Relaxed structures from a DFT study of F on O's site next to Sn on Hf's site in HfO2 (P21/c)

They can include metastable forms and reference structures, such as a clean host or a free molecule. Learned potentials proposed many of the starting structures, and made any amorphous part.

A periodic cell (FHf47O95Sn, charge +1), relaxed in HSE06:
144
Lattice="-4.2463 10.3485 -5.2284 4.2463 10.3485 5.2284 11.134 -5.1742 -5.2284" pbc="T T T"
Sn 7.774 7.622 -8.999
O 6.37 6.449 -7.95
O 6.658 3.904 -7.719
O 6.733 9.066 -7.749
O 3.435 6.856 -7.061
O 8.519 1.718 -7.039
F 8.617 6.845 -6.948
Hf 5.085 2.78 -6.764
Hf 5.119 7.978 -6.755
Hf -0.01 7.995 -6.748
Hf 7.336 0.214 -6.316
Hf 7.278 5.292 -6.263
Hf 2.214 5.388 -6.319
Hf 2.214 10.559 -6.312
Hf 7.358 10.555 -6.316
O 9.064 -0.868 -6.033
O 3.927 4.282 -6.013
O 9.049 4.317 -6.038
O 9.059 9.42 -6.009
O -1.208 9.491 -6.002
O 3.935 9.461 -6.028
O 10.873 -3.842 -5.367
O 5.76 6.492 -5.354
O 5.769 1.339 -5.337
O 10.899 1.325 -5.348
O 0.649 6.513 -5.346
O 10.901 6.523 -5.339
O 0.644 11.678 -5.335
O 5.781 11.672 -5.348
O 10.9 11.678 -5.341
O 6.253 3.852 -5.113
O 1.111 9.029 -5.109
O 6.252 9.008 -5.124
O 8.087 6.062 -4.454
O 8.081 0.875 -4.428
O 2.956 6.059 -4.435
O 2.968 11.226 -4.436
O 8.097 11.224 -4.443
O -2.206 11.252 -4.39
Hf 9.788 -0.206 -4.148
Hf 4.649 4.962 -4.127
Hf 9.8 4.961 -4.136
Hf 4.681 10.13 -4.143
Hf 9.8 10.13 -4.134
Hf -0.468 10.152 -4.13
Hf 9.811 15.309 -4.148
Hf 6.899 2.364 -3.685
Hf 12.025 2.37 -3.699
Hf 6.903 7.545 -3.695
Hf 12.032 7.54 -3.692
Hf 1.771 7.558 -3.705
Hf 1.79 12.714 -3.711
Hf 6.897 12.718 -3.711
Hf 12.027 12.719 -3.698
O 8.635 -1.714 -3.407
O 3.478 3.472 -3.395
O 8.612 3.47 -3.413
O 3.489 8.644 -3.41
O 8.612 8.642 -3.4
O -1.648 8.65 -3.404
O -1.643 13.79 -3.351
O 3.49 13.815 -3.411
O 8.61 13.816 -3.416
O 10.457 1.24 -2.726
O 5.326 1.252 -2.72
O 0.2 6.444 -2.732
O 5.329 6.429 -2.729
O 10.452 6.421 -2.727
O 0.194 11.624 -2.716
O 5.325 11.603 -2.733
O 10.454 11.596 -2.726
O 5.338 16.785 -2.724
O 5.816 -1.26 -2.496
O 0.673 3.928 -2.505
O 5.8 3.913 -2.497
O 10.934 3.908 -2.498
O 0.673 9.104 -2.502
O 5.807 9.088 -2.504
O 10.933 9.086 -2.501
O 0.691 14.286 -2.495
O 5.808 14.265 -2.502
O 2.512 1.707 -1.813
O 7.649 1.702 -1.819
O 12.783 1.691 -1.824
O 2.523 6.878 -1.824
O 7.649 6.872 -1.822
O 12.767 6.879 -1.823
O 7.641 12.04 -1.834
O 2.511 12.064 -1.815
O 2.525 17.254 -1.815
Hf -0.905 2.799 -1.549
Hf 4.228 2.796 -1.519
Hf 9.362 2.799 -1.525
Hf -0.895 7.976 -1.532
Hf 4.236 7.973 -1.53
Hf 9.359 7.973 -1.523
Hf -0.767 13.207 -1.494
Hf 4.236 13.151 -1.528
Hf 1.321 0.22 -1.088
Hf 1.338 5.399 -1.099
Hf 6.461 5.384 -1.083
Hf 11.588 5.382 -1.082
Hf 1.342 10.558 -1.084
Hf 6.455 10.557 -1.086
Hf 1.362 15.772 -1.082
O 3.033 4.279 -0.775
O 8.173 4.289 -0.791
O 13.305 4.291 -0.789
O 3.047 9.465 -0.797
O 8.172 9.463 -0.789
O 3.059 14.657 -0.802
O 4.881 6.495 -0.113
O 10.025 6.503 -0.109
O 4.887 11.676 -0.118
O 0.235 3.832 0.098
O 5.358 3.842 0.122
O 10.49 3.843 0.113
O 0.224 9.019 0.114
O 5.364 9.013 0.113
O 10.496 9.019 0.116
O 0.267 14.206 0.112
O 5.369 14.191 0.112
O 0.237 19.366 0.122
O 2.074 6.046 0.795
O 7.209 6.06 0.797
O 12.351 6.059 0.796
O 2.074 11.217 0.8
O 7.21 11.237 0.789
O 2.089 16.415 0.799
Hf 3.783 4.964 1.083
Hf 8.921 4.962 1.089
Hf 3.791 10.13 1.087
Hf 8.919 10.134 1.087
Hf 3.803 15.311 1.084
Hf 11.153 7.544 1.527
Hf 6.023 7.551 1.525
Hf 6.018 12.718 1.526
O 2.604 8.635 1.819
O 7.732 8.655 1.831
O 2.607 13.814 1.804
O 4.456 6.434 2.498
O 4.446 11.607 2.491
O 4.92 9.097 2.732
Hf 3.355 7.973 3.7

A periodic cell (FHf47O95Sn, charge -1), relaxed in HSE06:
144
Lattice="-4.2463 10.3485 -5.2284 4.2463 10.3485 5.2284 11.134 -5.1742 -5.2284" pbc="T T T"
Hf 7.738 7.59 -9.008
O 6.118 6.594 -8.161
O 6.542 3.746 -7.898
O 6.713 9.108 -7.743
O 8.52 1.707 -7.055
F 8.596 7.098 -7.054
O 3.397 6.877 -7.047
Hf 5.068 2.789 -6.769
Hf 5.148 7.933 -6.75
Hf -0.002 7.987 -6.755
Hf 7.331 0.209 -6.327
Sn 7.383 5.21 -6.254
Hf 2.211 5.385 -6.32
Hf 2.226 10.542 -6.305
Hf 7.353 10.563 -6.32
O 9.057 -0.885 -6.024
O 3.906 4.295 -6.016
O 3.941 9.449 -6.019
O -1.185 9.485 -6.016
O 9.097 9.486 -6.036
O 9.221 4.218 -5.923
O 10.928 -3.832 -5.414
O 5.758 1.282 -5.356
O 0.632 6.511 -5.355
O 5.769 11.673 -5.351
O 10.904 1.324 -5.345
O 10.899 6.538 -5.34
O 0.652 11.672 -5.336
O 10.906 11.699 -5.333
O 5.574 6.622 -5.177
O 6.136 3.734 -5.055
O 1.119 9.015 -5.11
O 6.302 9.043 -5.127
O 8.085 0.892 -4.444
O 2.898 6.008 -4.403
O -2.181 11.241 -4.396
O 2.963 11.201 -4.42
O 8.099 11.247 -4.441
O 8.13 6.068 -4.291
Hf 4.691 10.108 -4.155
Hf 9.779 -0.207 -4.133
Hf 9.814 4.944 -4.096
Hf 4.664 4.975 -4.131
Hf -0.469 10.138 -4.131
Hf 9.79 10.125 -4.133
Hf 9.793 15.311 -4.144
Hf 6.883 2.351 -3.683
Hf 12.044 2.374 -3.698
Hf 1.781 7.547 -3.708
Hf 6.879 7.523 -3.69
Hf 12.031 7.545 -3.693
Hf 1.789 12.702 -3.713
Hf 6.878 12.72 -3.713
Hf 12.003 12.728 -3.705
O 8.573 -1.65 -3.39
O 3.476 3.465 -3.387
O 8.598 3.458 -3.385
O -1.654 8.65 -3.398
O 3.496 8.621 -3.413
O 8.608 8.655 -3.398
O -1.609 13.832 -3.41
O 3.495 13.789 -3.432
O 8.489 13.886 -3.395
O 5.322 1.248 -2.722
O 10.457 1.263 -2.729
O 0.221 6.418 -2.741
O 5.315 6.408 -2.653
O 10.481 6.434 -2.702
O 10.444 11.542 -2.72
O 0.187 11.622 -2.719
O 5.311 11.594 -2.736
O 5.325 16.786 -2.73
O 5.803 -1.253 -2.498
O 0.683 3.919 -2.503
O 5.804 3.911 -2.472
O 10.931 3.911 -2.487
O 0.678 9.097 -2.506
O 5.799 9.087 -2.506
O 10.947 9.064 -2.502
O 0.729 14.296 -2.497
O 5.777 14.268 -2.499
O 2.521 1.712 -1.809
O 7.643 1.693 -1.795
O 12.788 1.715 -1.817
O 2.509 6.903 -1.803
O 7.616 6.913 -1.763
O 12.795 6.868 -1.832
O 7.624 12.038 -1.835
O 2.499 12.069 -1.813
O 2.52 17.266 -1.808
Hf -0.894 2.807 -1.552
Hf 4.236 2.802 -1.522
Hf 9.351 2.8 -1.521
Hf -0.866 7.943 -1.535
Hf 4.237 7.972 -1.523
Hf 9.349 7.972 -1.525
Hf 4.228 13.141 -1.534
Hf -0.757 13.238 -1.522
Hf 1.338 0.212 -1.1
Hf 1.345 5.394 -1.096
Hf 6.452 5.388 -1.069
Hf 11.582 5.396 -1.079
Hf 1.328 10.549 -1.072
Hf 6.451 10.553 -1.093
Hf 1.365 15.779 -1.072
O 3.053 4.305 -0.797
O 8.169 4.301 -0.794
O 13.296 4.293 -0.791
O 3.068 9.493 -0.813
O 8.169 9.472 -0.795
O 3.064 14.659 -0.818
O 4.882 6.515 -0.087
O 9.995 6.498 -0.112
O 4.892 11.675 -0.129
O 5.358 3.838 0.127
O 10.473 3.842 0.107
O 0.236 3.853 0.098
O 0.354 9.02 0.146
O 5.371 9.016 0.108
O 10.487 9.004 0.109
O 0.274 14.218 0.114
O 5.359 14.179 0.109
O 0.26 19.388 0.069
O 7.188 6.034 0.831
O 2.083 6.055 0.791
O 12.317 6.073 0.773
O 2.088 11.233 0.795
O 7.205 11.228 0.791
O 2.098 16.398 0.795
Hf 3.796 4.971 1.088
Hf 8.917 4.963 1.09
Hf 3.799 10.141 1.076
Hf 8.922 10.135 1.076
Hf 3.807 15.308 1.075
Hf 6.02 7.555 1.528
Hf 11.153 7.552 1.533
Hf 6.03 12.723 1.524
O 2.631 8.641 1.82
O 7.737 8.64 1.814
O 2.615 13.815 1.801
O 4.454 6.439 2.515
O 4.461 11.607 2.471
O 4.94 9.102 2.711
Hf 3.365 7.988 3.701

A periodic cell (FHf47O95Sn, charge +1), relaxed in DD-r2SCAN (22% exact exchange):
144
Lattice="-4.2408 10.328 -5.2028 4.2408 10.328 5.2028 11.0645 -5.164 -5.2028" pbc="T T T"
Sn 7.708 7.606 -8.953
O 6.308 6.436 -7.908
O 6.609 3.899 -7.687
O 6.687 9.046 -7.716
O 8.44 1.738 -6.984
O 3.382 6.863 -7.008
F 8.53 6.862 -6.899
Hf 5.042 2.772 -6.729
Hf -0.029 7.976 -6.714
Hf 5.076 7.958 -6.723
Hf 7.28 0.211 -6.284
Hf 2.182 5.374 -6.288
Hf 2.183 10.535 -6.282
Hf 7.301 10.53 -6.285
Hf 7.226 5.282 -6.238
O 9.016 -0.845 -6.022
O 3.904 4.295 -6.002
O 9.005 4.336 -6.033
O 9.008 9.419 -5.995
O -1.207 9.492 -5.99
O 3.913 9.464 -6.018
O 10.8 -3.83 -5.331
O 5.718 1.338 -5.306
O 10.822 1.326 -5.316
O 0.622 6.502 -5.314
O 5.712 6.481 -5.323
O 10.823 6.513 -5.308
O 0.618 11.657 -5.304
O 5.729 11.652 -5.317
O 10.823 11.656 -5.31
O 6.213 3.841 -5.093
O 1.096 9.009 -5.089
O 6.212 8.988 -5.104
O 8.014 0.851 -4.387
O 2.913 6.026 -4.394
O 8.022 6.033 -4.417
O 2.925 11.183 -4.395
O 8.028 11.182 -4.404
O -2.223 11.214 -4.347
Hf 9.731 -0.204 -4.128
Hf 4.616 4.955 -4.108
Hf 9.742 4.956 -4.117
Hf -0.478 10.135 -4.11
Hf 4.646 10.113 -4.122
Hf 9.741 10.113 -4.113
Hf 9.751 15.282 -4.125
Hf 6.852 2.363 -3.668
Hf 11.953 2.368 -3.682
Hf 1.749 7.546 -3.687
Hf 6.855 7.533 -3.677
Hf 11.96 7.529 -3.674
Hf 1.768 12.692 -3.693
Hf 6.85 12.696 -3.693
Hf 11.955 12.697 -3.68
O 8.599 -1.733 -3.41
O 3.466 3.444 -3.397
O 8.574 3.443 -3.417
O -1.636 8.612 -3.407
O 3.475 8.605 -3.412
O 8.573 8.605 -3.4
O -1.637 13.746 -3.351
O 3.477 13.767 -3.413
O 8.572 13.768 -3.416
O 5.285 1.248 -2.702
O 10.391 1.234 -2.708
O 0.183 6.429 -2.713
O 5.288 6.415 -2.711
O 10.387 6.407 -2.708
O 0.177 11.598 -2.698
O 5.284 11.578 -2.714
O 10.387 11.572 -2.707
O 5.296 16.75 -2.705
O 5.786 -1.255 -2.488
O 0.669 3.922 -2.498
O 5.77 3.908 -2.49
O 10.879 3.903 -2.491
O 0.668 9.088 -2.495
O 5.777 9.073 -2.496
O 10.878 9.071 -2.494
O 5.777 14.239 -2.495
O 0.685 14.258 -2.489
O 2.478 1.724 -1.784
O 7.591 1.721 -1.792
O 12.7 1.708 -1.797
O 2.489 6.886 -1.796
O 7.591 6.878 -1.795
O 12.685 6.887 -1.795
O 7.583 12.038 -1.806
O 2.477 12.062 -1.787
O 2.491 17.241 -1.786
Hf -0.903 2.791 -1.54
Hf 4.204 2.787 -1.512
Hf 9.313 2.791 -1.517
Hf -0.894 7.958 -1.524
Hf 4.21 7.954 -1.521
Hf 9.31 7.954 -1.515
Hf 4.211 13.121 -1.52
Hf -0.768 13.178 -1.489
Hf 1.308 0.217 -1.081
Hf 1.325 5.384 -1.093
Hf 6.423 5.37 -1.077
Hf 11.526 5.368 -1.077
Hf 1.328 10.534 -1.079
Hf 6.418 10.533 -1.08
Hf 1.349 15.736 -1.077
O 3.029 4.291 -0.789
O 8.144 4.301 -0.806
O 13.252 4.304 -0.803
O 3.043 9.468 -0.812
O 8.143 9.464 -0.803
O 3.055 14.649 -0.816
O 4.849 6.485 -0.107
O 9.969 6.492 -0.103
O 4.855 11.655 -0.111
O 0.241 3.822 0.094
O 5.337 3.832 0.116
O 10.445 3.833 0.107
O 0.228 8.999 0.108
O 5.343 8.993 0.108
O 10.451 8.999 0.111
O 0.271 14.176 0.107
O 5.348 14.161 0.107
O 0.242 19.327 0.117
O 2.05 6.013 0.809
O 7.16 6.027 0.812
O 12.277 6.026 0.811
O 2.05 11.174 0.815
O 7.161 11.194 0.804
O 2.065 16.36 0.814
Hf 3.767 4.956 1.079
Hf 8.882 4.956 1.085
Hf 3.776 10.113 1.083
Hf 8.879 10.117 1.082
Hf 3.788 15.284 1.08
Hf 5.995 7.539 1.518
Hf 11.1 7.533 1.52
Hf 5.99 12.696 1.519
O 2.61 8.597 1.791
O 7.713 8.617 1.804
O 2.614 13.766 1.777
O 4.434 6.418 2.491
O 4.424 11.582 2.486
O 4.909 9.081 2.714
Hf 3.349 7.954 3.683

A periodic cell (FHf47O95Sn, charge -1), relaxed in DD-r2SCAN (22% exact exchange):
144
Lattice="-4.2408 10.328 -5.2028 4.2408 10.328 5.2028 11.0645 -5.164 -5.2028" pbc="T T T"
Hf 7.672 7.576 -8.957
O 6.045 6.589 -8.122
O 6.492 3.743 -7.855
O 6.66 9.097 -7.709
O 8.443 1.724 -7.001
O 3.342 6.885 -6.992
F 8.5 7.141 -6.986
Hf 5.026 2.782 -6.734
Hf 5.102 7.915 -6.715
Hf -0.023 7.968 -6.719
Hf 7.274 0.207 -6.293
Hf 2.179 5.373 -6.286
Hf 2.193 10.519 -6.273
Hf 7.295 10.541 -6.288
Sn 7.342 5.192 -6.227
O 9.006 -0.863 -6.01
O 3.883 4.306 -6.001
O -1.185 9.487 -6.001
O 3.914 9.451 -6.003
O 9.052 9.498 -6.024
O 9.168 4.227 -5.905
O 10.851 -3.825 -5.381
O 5.705 1.288 -5.321
O 10.828 1.323 -5.311
O 0.606 6.501 -5.321
O 10.817 6.526 -5.306
O 0.624 11.652 -5.303
O 5.716 11.652 -5.316
O 10.829 11.678 -5.299
O 5.522 6.614 -5.147
O 1.102 8.995 -5.087
O 6.261 9.023 -5.105
O 6.111 3.735 -5.041
O 8.018 0.875 -4.404
O 2.857 5.977 -4.36
O -2.199 11.2 -4.352
O 2.918 11.159 -4.377
O 8.029 11.204 -4.397
O 8.053 6.025 -4.251
Hf 9.72 -0.202 -4.11
Hf 9.755 4.938 -4.071
Hf 4.632 4.969 -4.111
Hf -0.479 10.121 -4.108
Hf 4.654 10.092 -4.132
Hf 9.73 10.11 -4.111
Hf 9.733 15.288 -4.12
Hf 6.836 2.352 -3.664
Hf 11.971 2.372 -3.677
Hf 1.758 7.535 -3.687
Hf 6.83 7.511 -3.672
Hf 11.957 7.534 -3.674
Hf 1.765 12.682 -3.694
Hf 6.829 12.699 -3.691
Hf 11.932 12.706 -3.686
O 8.525 -1.658 -3.387
O 3.464 3.436 -3.389
O 8.561 3.431 -3.382
O -1.644 8.614 -3.396
O 3.48 8.586 -3.41
O 8.569 8.614 -3.401
O 3.481 13.741 -3.432
O -1.597 13.782 -3.412
O 8.45 13.839 -3.396
O 5.28 1.245 -2.702
O 10.39 1.261 -2.708
O 0.203 6.403 -2.721
O 10.412 6.421 -2.683
O 10.375 11.52 -2.7
O 0.168 11.596 -2.698
O 5.266 11.569 -2.715
O 5.281 16.751 -2.709
O 5.273 6.394 -2.635
O 5.769 -1.247 -2.488
O 0.677 3.913 -2.494
O 5.774 3.907 -2.466
O 10.876 3.907 -2.477
O 0.671 9.081 -2.496
O 5.767 9.072 -2.496
O 10.889 9.051 -2.493
O 5.746 14.243 -2.489
O 0.721 14.27 -2.49
O 2.486 1.732 -1.779
O 7.583 1.712 -1.765
O 12.702 1.736 -1.786
O 2.473 6.911 -1.772
O 12.71 6.876 -1.804
O 7.562 12.037 -1.804
O 2.463 12.069 -1.783
O 2.484 17.254 -1.778
O 7.557 6.922 -1.735
Hf -0.894 2.798 -1.541
Hf 4.211 2.794 -1.513
Hf 9.301 2.792 -1.51
Hf -0.866 7.923 -1.523
Hf 4.21 7.954 -1.512
Hf 9.297 7.955 -1.516
Hf 4.202 13.112 -1.524
Hf -0.76 13.209 -1.513
Hf 1.324 0.21 -1.093
Hf 1.332 5.379 -1.088
Hf 6.414 5.376 -1.064
Hf 11.519 5.383 -1.071
Hf 1.314 10.527 -1.067
Hf 6.412 10.53 -1.087
Hf 1.351 15.744 -1.066
O 3.05 4.319 -0.811
O 8.14 4.315 -0.807
O 13.242 4.307 -0.803
O 3.061 9.496 -0.825
O 8.14 9.476 -0.809
O 3.059 14.653 -0.831
O 4.849 6.505 -0.08
O 9.937 6.49 -0.105
O 4.858 11.656 -0.12
O 0.239 3.842 0.094
O 5.338 3.829 0.122
O 10.426 3.834 0.104
O 0.353 8.998 0.141
O 5.347 8.997 0.105
O 10.439 8.987 0.105
O 5.338 14.15 0.105
O 0.278 14.187 0.109
O 0.263 19.347 0.069
O 2.058 6.021 0.81
O 7.138 6.002 0.847
O 12.242 6.043 0.788
O 2.061 11.19 0.811
O 7.154 11.184 0.809
O 2.074 16.345 0.811
Hf 3.781 4.964 1.084
Hf 8.875 4.958 1.087
Hf 3.782 10.125 1.074
Hf 8.88 10.119 1.074
Hf 3.791 15.281 1.072
Hf 5.991 7.543 1.522
Hf 11.098 7.543 1.527
Hf 6.001 12.702 1.518
O 2.636 8.603 1.794
O 7.716 8.602 1.788
O 2.62 13.768 1.776
O 4.431 6.424 2.509
O 4.438 11.583 2.466
O 4.927 9.088 2.696
Hf 3.358 7.971 3.686

A periodic cell (FHf47O95Sn, charge +1), relaxed in r2SCAN:
144
Lattice="-4.2421 10.3633 -5.2226 4.2421 10.3633 5.2226 11.0983 -5.1817 -5.2226" pbc="T T T"
Sn 7.739 7.628 -8.987
O 6.324 6.452 -7.935
O 6.641 3.91 -7.714
O 6.714 9.081 -7.742
O 8.472 1.744 -7.008
O 3.4 6.888 -7.031
F 8.562 6.887 -6.923
Hf 5.065 2.786 -6.754
Hf -0.016 8.008 -6.738
Hf 5.097 7.991 -6.746
Hf 7.304 0.217 -6.311
Hf 7.248 5.302 -6.261
Hf 2.195 5.397 -6.314
Hf 2.196 10.576 -6.308
Hf 7.326 10.572 -6.31
O 9.033 4.351 -6.058
O 9.042 -0.847 -6.048
O 3.922 4.311 -6.028
O -1.2 9.524 -6.016
O 3.929 9.498 -6.043
O 9.038 9.452 -6.021
O 10.829 -3.842 -5.355
O 5.735 1.344 -5.328
O 10.851 1.333 -5.338
O 0.629 6.525 -5.336
O 5.729 6.505 -5.343
O 10.853 6.536 -5.329
O 0.625 11.697 -5.326
O 5.747 11.692 -5.34
O 10.854 11.697 -5.333
O 6.238 3.855 -5.111
O 1.112 9.039 -5.107
O 6.237 9.019 -5.121
O 8.039 0.855 -4.402
O 2.927 6.046 -4.408
O 8.048 6.053 -4.43
O -2.216 11.242 -4.365
O 2.94 11.221 -4.41
O 8.056 11.22 -4.418
Hf 9.758 -0.208 -4.142
Hf 4.634 4.967 -4.121
Hf 9.773 4.968 -4.131
Hf 4.665 10.143 -4.136
Hf 9.772 10.142 -4.127
Hf -0.469 10.163 -4.123
Hf 9.781 15.328 -4.139
Hf 6.871 2.367 -3.683
Hf 11.984 2.372 -3.698
Hf 11.992 7.549 -3.69
Hf 1.757 7.567 -3.703
Hf 6.875 7.554 -3.693
Hf 1.776 12.731 -3.709
Hf 6.869 12.734 -3.709
Hf 11.987 12.735 -3.696
O 8.621 -1.739 -3.425
O 3.478 3.454 -3.413
O 8.597 3.455 -3.432
O -1.634 8.638 -3.423
O 3.488 8.634 -3.428
O 8.597 8.634 -3.416
O -1.626 13.795 -3.365
O 3.489 13.813 -3.428
O 8.595 13.814 -3.432
O 10.415 1.238 -2.72
O 5.298 1.251 -2.714
O 5.3 6.436 -2.723
O 10.411 6.428 -2.72
O 0.185 6.45 -2.725
O 0.18 11.637 -2.71
O 5.296 11.617 -2.727
O 10.411 11.61 -2.72
O 5.309 16.807 -2.718
O 5.807 -1.259 -2.496
O 0.678 3.937 -2.506
O 5.791 3.922 -2.497
O 10.911 3.917 -2.498
O 0.678 9.119 -2.502
O 5.798 9.104 -2.503
O 10.91 9.102 -2.501
O 0.698 14.308 -2.495
O 5.798 14.288 -2.502
O 2.488 1.731 -1.789
O 7.613 1.727 -1.797
O 12.734 1.714 -1.801
O 2.5 6.911 -1.801
O 7.613 6.902 -1.799
O 12.718 6.911 -1.8
O 2.488 12.103 -1.792
O 7.604 12.079 -1.81
O 2.502 17.3 -1.791
Hf -0.902 2.807 -1.545
Hf 4.218 2.802 -1.515
Hf 9.338 2.805 -1.521
Hf -0.893 7.99 -1.528
Hf 4.225 7.987 -1.526
Hf 9.335 7.987 -1.519
Hf -0.762 13.228 -1.491
Hf 4.225 13.171 -1.524
Hf 1.312 0.221 -1.087
Hf 1.328 5.409 -1.1
Hf 6.438 5.393 -1.084
Hf 11.552 5.392 -1.083
Hf 1.332 10.575 -1.084
Hf 6.432 10.574 -1.086
Hf 1.353 15.796 -1.082
O 3.036 4.307 -0.796
O 8.163 4.316 -0.811
O 13.282 4.319 -0.809
O 3.05 9.501 -0.817
O 8.162 9.498 -0.809
O 3.063 14.699 -0.822
O 4.858 6.509 -0.11
O 9.988 6.516 -0.106
O 4.862 11.695 -0.114
O 0.24 3.841 0.091
O 5.353 3.845 0.119
O 10.473 3.846 0.11
O 0.232 9.03 0.11
O 5.359 9.023 0.11
O 10.477 9.03 0.113
O 0.277 14.225 0.111
O 5.364 14.209 0.109
O 0.245 19.391 0.119
O 2.055 6.035 0.814
O 7.177 6.047 0.818
O 12.305 6.045 0.817
O 2.055 11.212 0.82
O 7.178 11.231 0.81
O 2.07 16.415 0.819
Hf 3.778 4.971 1.083
Hf 8.902 4.968 1.09
Hf 3.785 10.143 1.089
Hf 8.899 10.147 1.088
Hf 3.797 15.332 1.085
Hf 6.005 7.56 1.522
Hf 11.121 7.553 1.523
Hf 5.999 12.734 1.523
O 2.611 8.627 1.796
O 7.727 8.646 1.808
O 2.615 13.813 1.781
O 4.437 6.44 2.498
O 4.426 11.621 2.493
O 4.92 9.112 2.726
Hf 3.353 7.986 3.699

A periodic cell (FHf47O95Sn, charge -1), relaxed in r2SCAN:
144
Lattice="-4.2421 10.3633 -5.2226 4.2421 10.3633 5.2226 11.0983 -5.1817 -5.2226" pbc="T T T"
Hf 7.702 7.599 -8.994
O 6.08 6.599 -8.142
O 6.525 3.761 -7.88
O 6.691 9.125 -7.735
O 8.472 1.738 -7.02
O 3.363 6.909 -7.017
F 8.538 7.143 -7.015
Hf 5.048 2.794 -6.757
Hf 5.125 7.948 -6.738
Hf -0.01 8.001 -6.743
Hf 7.299 0.213 -6.32
Sn 7.355 5.222 -6.258
Hf 2.192 5.396 -6.312
Hf 2.206 10.561 -6.298
Hf 7.319 10.581 -6.313
O 9.036 -0.863 -6.037
O 3.9 4.323 -6.029
O -1.179 9.521 -6.028
O 3.932 9.485 -6.031
O 9.077 9.525 -6.047
O 9.214 4.265 -5.944
O 10.879 -3.836 -5.401
O 5.723 1.289 -5.344
O 10.856 1.328 -5.333
O 0.612 6.524 -5.343
O 10.851 6.552 -5.326
O 0.63 11.693 -5.325
O 5.734 11.693 -5.34
O 10.859 11.72 -5.321
O 5.544 6.633 -5.173
O 6.124 3.741 -5.055
O 1.117 9.026 -5.105
O 6.285 9.053 -5.123
O 8.043 0.873 -4.416
O 2.873 5.999 -4.376
O -2.196 11.238 -4.367
O 2.933 11.197 -4.392
O 8.055 11.242 -4.412
O 8.085 6.054 -4.26
Hf 9.75 -0.208 -4.125
Hf 4.649 4.98 -4.123
Hf 9.784 4.953 -4.089
Hf 4.673 10.122 -4.146
Hf 9.76 10.139 -4.124
Hf -0.472 10.152 -4.122
Hf 9.763 15.334 -4.136
Hf 6.855 2.354 -3.68
Hf 12.003 2.375 -3.693
Hf 6.85 7.534 -3.685
Hf 1.766 7.556 -3.704
Hf 11.989 7.556 -3.689
Hf 1.774 12.72 -3.709
Hf 6.849 12.737 -3.708
Hf 11.963 12.746 -3.701
O 8.554 -1.671 -3.407
O 3.473 3.449 -3.403
O 8.585 3.441 -3.405
O -1.642 8.641 -3.415
O 3.492 8.614 -3.427
O 8.591 8.647 -3.412
O -1.6 13.83 -3.424
O 3.492 13.788 -3.447
O 8.476 13.883 -3.413
O 5.292 1.249 -2.714
O 10.414 1.262 -2.72
O 0.204 6.425 -2.733
O 10.438 6.444 -2.695
O 0.17 11.636 -2.71
O 5.279 11.608 -2.728
O 10.4 11.561 -2.712
O 5.294 16.808 -2.721
O 5.285 6.416 -2.648
O 5.791 -1.25 -2.496
O 0.686 3.928 -2.501
O 5.793 3.922 -2.472
O 10.907 3.921 -2.485
O 0.682 9.113 -2.505
O 5.788 9.104 -2.503
O 10.923 9.084 -2.5
O 0.73 14.319 -2.496
O 5.767 14.293 -2.497
O 2.496 1.738 -1.783
O 7.604 1.72 -1.77
O 12.736 1.74 -1.79
O 2.484 6.934 -1.778
O 12.744 6.901 -1.806
O 2.474 12.109 -1.787
O 7.583 12.079 -1.808
O 2.495 17.314 -1.781
O 7.578 6.946 -1.737
Hf -0.892 2.814 -1.546
Hf 4.224 2.809 -1.516
Hf 9.326 2.807 -1.516
Hf -0.862 7.958 -1.527
Hf 4.224 7.986 -1.516
Hf 9.323 7.987 -1.519
Hf 4.216 13.162 -1.528
Hf -0.756 13.258 -1.516
Hf 1.327 0.215 -1.099
Hf 1.335 5.404 -1.094
Hf 6.428 5.399 -1.069
Hf 11.544 5.406 -1.078
Hf 1.316 10.567 -1.072
Hf 6.426 10.571 -1.092
Hf 1.354 15.803 -1.07
O 3.055 4.334 -0.815
O 8.158 4.331 -0.814
O 13.272 4.323 -0.81
O 3.068 9.529 -0.831
O 8.157 9.509 -0.813
O 3.066 14.703 -0.836
O 4.856 6.528 -0.083
O 9.956 6.512 -0.107
O 4.866 11.696 -0.123
O 5.353 3.842 0.126
O 10.453 3.846 0.106
O 0.243 3.855 0.096
O 0.362 9.026 0.144
O 5.363 9.027 0.108
O 10.467 9.016 0.107
O 0.282 14.237 0.113
O 5.353 14.198 0.107
O 0.268 19.414 0.072
O 2.063 6.042 0.814
O 12.27 6.062 0.795
O 2.067 11.227 0.818
O 7.171 11.222 0.815
O 2.077 16.4 0.819
O 7.154 6.021 0.853
Hf 3.789 4.976 1.091
Hf 8.895 4.969 1.093
Hf 8.9 10.148 1.08
Hf 3.791 10.154 1.08
Hf 3.799 15.329 1.078
Hf 6 7.564 1.527
Hf 11.119 7.563 1.531
Hf 6.01 12.741 1.523
O 2.638 8.631 1.799
O 7.73 8.631 1.792
O 2.623 13.814 1.78
O 4.433 6.445 2.517
O 4.44 11.622 2.475
O 4.939 9.119 2.709
Hf 3.361 8.002 3.702
